Relaxed surfaces of MgHg4Te5 (Cmc21)

Miller indices refer to the conventional cell with roughly a = 23.0 Å, b = 8.0 Å, c = 7.5 Å. A slab's termination, or an adsorbate's site, needn't be the most stable one. Unless it was free, the lattice is the bulk crystal's, which may come from another functional.

A (100) slab (8 Hg, 2 Mg and 10 Te atoms), relaxed in r2SCAN+rVV10:
20
Lattice="7.5568 0 0 0 7.9543 0 0 0 23.5071" pbc="T T F"
Te 0.966 2.532 6.96
Te 4.744 5.422 6.96
Hg 3.549 3.074 7.767
Hg 7.327 4.88 7.767
Hg 0.056 1.494 9.386
Hg 3.835 6.461 9.386
Te 4.777 1.262 9.495
Te 0.998 6.692 9.495
Mg 3.879 2.608 11.754
Te 1.069 2.71 11.754
Te 4.847 5.244 11.754
Mg 0.101 5.346 11.754
Te 4.777 1.262 14.012
Te 0.998 6.692 14.012
Hg 0.056 1.494 14.121
Hg 3.835 6.461 14.121
Hg 3.549 3.074 15.74
Hg 7.327 4.88 15.74
Te 0.966 2.532 16.547
Te 4.744 5.422 16.547

A (110) slab (16 Hg, 4 Mg and 20 Te atoms), relaxed in r2SCAN+rVV10:
40
Lattice="7.5568 0 0 0 12.1415 0 0 0 28.3284" pbc="T T F"
Te 4.682 12.006 6.999
Te 0.958 2.738 7.512
Hg 7.241 0.324 7.846
Hg 3.541 2.037 8.228
Te 4.686 7.761 8.311
Mg 3.936 10.326 9.091
Te 1.087 10.417 9.226
Hg 7.203 7.997 9.319
Hg 7.537 3.28 10.069
Te 4.739 3.625 10.172
Hg 3.781 6.471 10.568
Te 0.984 5.991 10.684
Te 4.858 11.247 11.58
Mg 0.099 11.293 11.698
Hg 3.887 1.744 12.068
Te 1.034 1.723 12.18
Te 4.77 6.919 13.154
Hg 0.05 6.998 13.15
Hg 3.854 9.542 13.628
Te 1.02 9.591 13.689
Te 4.798 2.551 14.64
Hg 0.075 2.599 14.701
Hg 3.829 5.144 15.178
Te 0.991 5.222 15.174
Te 4.813 10.419 16.149
Hg 0.109 10.397 16.261
Mg 3.877 0.848 16.631
Te 1.08 0.894 16.748
Te 4.762 6.15 17.644
Hg 0.003 5.671 17.76
Te 0.961 8.517 18.157
Hg 3.759 8.861 18.259
Hg 3.425 4.145 19.01
Te 4.865 1.724 19.102
Mg 0.157 1.815 19.237
Te 0.908 4.381 20.017
Hg 7.319 10.105 20.1
Hg 3.463 11.817 20.482
Te 4.736 9.404 20.817
Te 0.904 0.136 21.329

A (310) slab (16 Hg, 4 Mg and 20 Te atoms), relaxed in r2SCAN+rVV10 with the first 16 atoms held:
40
Lattice="7.5568 0 0 0 16.5517 0 0 0 24.9767" pbc="T T F"
Hg 3.775 9.559 10.439
Te 0.945 9.543 10.462
Te 4.723 7.008 11.194
Hg 7.553 6.993 11.217
Te 0.945 14.031 11.532
Hg 3.775 14.005 11.552
Te 4.723 11.459 12.304
Hg 7.553 11.481 12.287
Te 0.992 1.943 12.696
Mg 3.774 1.919 12.673
Te 4.723 15.947 13.374
Hg 7.554 15.928 13.401
Te 0.945 6.339 13.795
Hg 3.775 6.357 13.768
Te 4.771 3.791 14.473
Mg 7.553 3.815 14.496
Te 0.905 12.925 7.052
Te 4.627 10.016 7.793
Te 0.776 0.74 8.034
Mg 3.414 12.452 7.976
Hg 7.164 10.894 8.352
Hg 3.305 0.504 8.951
Te 4.792 14.644 8.954
Mg 0.081 14.768 8.965
Te 0.773 5.238 9.134
Hg 0.283 2.638 10.035
Hg 3.317 4.873 9.997
Te 4.797 2.524 10.144
Hg 4.036 10.696 14.933
Te 1.02 10.84 14.859
Hg 7.112 8.503 14.982
Te 4.569 8.111 15.838
Hg 3.992 15.113 15.959
Te 0.996 15.273 15.969
Hg 7.099 12.902 16.051
Hg 3.376 2.503 16.58
Te 4.556 12.579 16.95
Hg 7.148 0.919 17.046
Te 0.83 3.369 17.113
Te 4.599 0.472 17.954

A (530) slab (40 Hg, 10 Mg and 50 Te atoms), relaxed in r2SCAN+rVV10:
100
Lattice="7.5568 0 0 0 39.7472 0 0 0 23.5791" pbc="T T F"
Te 0.933 17.328 6.909
Te 4.719 22.488 6.904
Te 4.738 6.428 7.006
Te 0.943 9.347 6.981
Te 4.695 14.37 6.972
Te 1.002 25.401 7.026
Te 0.955 1.415 7.063
Te 4.744 30.399 7.054
Te 0.981 33.33 7.071
Te 4.781 38.259 7.055
Hg 7.264 14.999 7.709
Hg 3.503 16.729 7.711
Hg 7.285 23.067 7.723
Hg 7.316 7.003 7.807
Hg 3.522 8.777 7.753
Mg 3.535 24.78 7.803
Hg 7.321 30.984 7.822
Hg 3.531 0.837 7.86
Hg 3.553 32.743 7.877
Mg 7.302 38.871 7.922
Hg 0.031 18.383 9.341
Te 4.755 18.627 9.347
Te 0.971 21.142 9.348
Hg 3.802 21.382 9.295
Hg 3.837 5.403 9.439
Hg 0.089 10.497 9.38
Te 1.045 13.221 9.439
Mg 3.848 13.252 9.368
Mg 0.1 26.517 9.388
Te 4.854 26.56 9.438
Hg 0.069 2.436 9.501
Te 0.999 5.195 9.526
Te 4.789 10.604 9.453
Te 1.044 29.162 9.522
Hg 3.906 29.307 9.484
Hg 0.078 34.356 9.508
Hg 3.886 37.255 9.508
Te 4.776 2.651 9.587
Te 4.794 34.512 9.629
Te 1.024 37.097 9.59
Te 4.842 14.553 11.648
Hg 3.908 17.262 11.644
Mg 0.093 14.525 11.701
Te 1.033 17.172 11.69
Hg 0.128 22.513 11.652
Te 4.814 22.499 11.699
Te 1.043 25.202 11.686
Hg 3.907 25.178 11.733
Hg 0.112 6.618 11.784
Te 4.805 6.609 11.81
Te 1.026 9.293 11.769
Hg 3.89 9.284 11.795
Hg 0.128 30.471 11.846
Te 1.063 1.349 11.931
Mg 3.871 1.377 11.879
Te 4.821 30.447 11.893
Hg 3.906 33.137 11.927
Te 1.036 33.15 11.88
Hg 0.13 38.387 11.935
Te 4.811 38.477 11.889
Te 0.998 13.251 13.993
Te 4.802 18.553 13.989
Te 1.016 21.138 13.951
Te 4.823 2.681 14.14
Te 1.01 5.298 14.126
Hg 0.059 10.499 14.141
Te 4.778 10.707 14.053
Hg 3.847 13.466 14.078
Hg 0.108 18.395 14.071
Hg 3.856 21.293 14.071
Hg 0.127 26.343 14.095
Te 4.822 26.487 14.057
Te 1.075 29.089 14.141
Mg 0.07 2.65 14.211
Hg 3.868 5.405 14.199
Mg 3.879 29.132 14.191
Te 4.75 34.508 14.231
Te 0.976 37.022 14.232
Hg 3.81 37.267 14.239
Hg 0.024 34.267 14.284
Hg 7.309 15.065 15.719
Mg 3.523 16.778 15.657
Hg 7.332 22.906 15.702
Hg 7.3 7.125 15.826
Hg 3.537 8.899 15.772
Hg 3.542 24.666 15.757
Mg 7.314 30.869 15.776
Hg 3.486 0.903 15.87
Hg 3.507 32.583 15.856
Hg 7.281 38.92 15.868
Te 4.734 14.487 16.516
Te 1.003 17.39 16.524
Te 4.759 22.319 16.508
Te 0.966 25.25 16.525
Te 0.916 1.532 16.607
Te 4.721 6.555 16.598
Te 0.959 9.474 16.573
Te 4.78 30.249 16.553
Te 0.941 33.161 16.676
Te 4.711 38.322 16.67

A (510) slab (24 Hg, 6 Mg and 30 Te atoms), relaxed in r2SCAN+rVV10:
60
Lattice="7.5568 0 0 0 22.9575 0 0 0 23.6665" pbc="T T F"
Te 0.845 0 6.912
Te 0.908 4.652 6.944
Te 0.835 9.137 6.933
Te 0.837 13.77 6.918
Te 0.85 18.359 6.926
Mg 3.413 4.575 7.922
Hg 3.348 9.221 7.928
Hg 3.366 13.761 7.912
Hg 3.387 18.355 7.902
Hg 3.378 22.919 7.888
Hg 0.277 2.334 8.367
Mg 0.103 6.874 8.407
Hg 0.276 11.452 8.39
Hg 0.303 16.068 8.437
Hg 0.297 20.665 8.424
Te 4.832 2.286 8.509
Te 4.821 6.871 8.526
Te 4.848 16.056 8.541
Te 4.826 11.473 8.616
Te 4.849 20.646 8.562
Te 0.984 2.285 11.115
Te 1.006 6.903 11.069
Te 1.052 11.502 11.125
Te 1.018 20.674 11.144
Hg 3.817 2.276 11.166
Hg 3.843 6.882 11.236
Mg 3.845 11.494 11.234
Te 1.023 16.039 11.157
Hg 3.874 16.062 11.199
Hg 3.868 20.63 11.222
Hg 0.09 4.614 12.445
Mg 0.067 13.751 12.433
Hg 0.064 18.362 12.431
Hg 0.038 0.011 12.501
Te 4.796 4.571 12.522
Hg 0.096 9.183 12.468
Te 4.801 9.206 12.509
Te 4.83 13.742 12.541
Te 4.762 0.002 12.552
Te 4.785 18.341 12.598
Te 1.071 4.599 15.104
Te 1.07 9.189 15.126
Te 1.048 13.771 15.051
Te 1.043 18.374 15.141
Te 1.054 0.001 15.157
Hg 4.075 4.58 15.243
Hg 4.081 9.177 15.23
Hg 4.054 13.793 15.276
Mg 3.881 18.371 15.259
Hg 4.055 22.911 15.3
Hg 7.127 16.024 15.738
Mg 7.192 20.669 15.745
Hg 7.156 2.326 15.778
Hg 7.165 6.89 15.764
Hg 7.144 11.484 15.754
Te 4.629 6.885 16.74
Te 4.616 11.475 16.749
Te 4.613 16.108 16.734
Te 4.686 20.593 16.722
Te 4.623 2.287 16.755

A (010) slab (24 Hg, 6 Mg and 30 Te atoms), relaxed in r2SCAN+rVV10:
60
Lattice="7.5568 0 0 0 22.9433 0 0 0 23.6879" pbc="T T F"
Te 4.676 0 6.901
Te 4.628 4.588 6.917
Te 4.619 9.24 6.944
Te 4.619 13.703 6.944
Te 4.628 18.355 6.917
Mg 7.179 0 7.938
Hg 7.16 4.606 7.9
Hg 7.136 9.136 7.93
Hg 7.136 13.807 7.93
Hg 7.16 18.338 7.9
Hg 4.075 2.279 8.414
Hg 4.074 6.903 8.384
Hg 4.074 16.04 8.384
Hg 4.075 20.664 8.414
Te 1.059 2.284 8.534
Mg 3.874 11.472 8.458
Te 1.059 20.659 8.534
Te 1.071 6.881 8.576
Te 1.033 11.472 8.616
Te 1.071 16.063 8.576
Te 4.792 2.277 11.144
Te 4.765 6.892 11.13
Te 4.845 11.472 11.086
Te 4.765 16.051 11.13
Te 4.792 20.666 11.144
Hg 0.086 2.267 11.202
Hg 0.036 6.88 11.23
Mg 0.083 11.472 11.248
Hg 0.036 16.064 11.23
Hg 0.086 20.677 11.202
Mg 3.861 0 12.44
Hg 3.814 4.592 12.458
Te 1.013 9.194 12.544
Hg 3.865 9.205 12.486
Te 1.013 13.749 12.544
Hg 3.865 13.738 12.486
Hg 3.814 18.351 12.458
Te 1.066 0 12.602
Te 0.986 4.58 12.558
Te 0.986 18.364 12.558
Te 4.812 0 15.072
Te 4.849 4.591 15.112
Te 4.849 18.352 15.112
Mg 0.095 0 15.23
Te 4.837 9.188 15.154
Te 4.837 13.756 15.154
Hg 0.295 4.569 15.304
Hg 0.296 9.192 15.274
Hg 0.296 13.751 15.274
Hg 0.295 18.375 15.304
Mg 3.401 11.472 15.75
Hg 3.358 2.336 15.758
Hg 3.381 6.866 15.788
Hg 3.381 16.077 15.788
Hg 3.358 20.608 15.758
Te 0.84 2.231 16.744
Te 0.84 20.712 16.744
Te 0.85 6.884 16.771
Te 0.898 11.472 16.787
Te 0.85 16.06 16.771
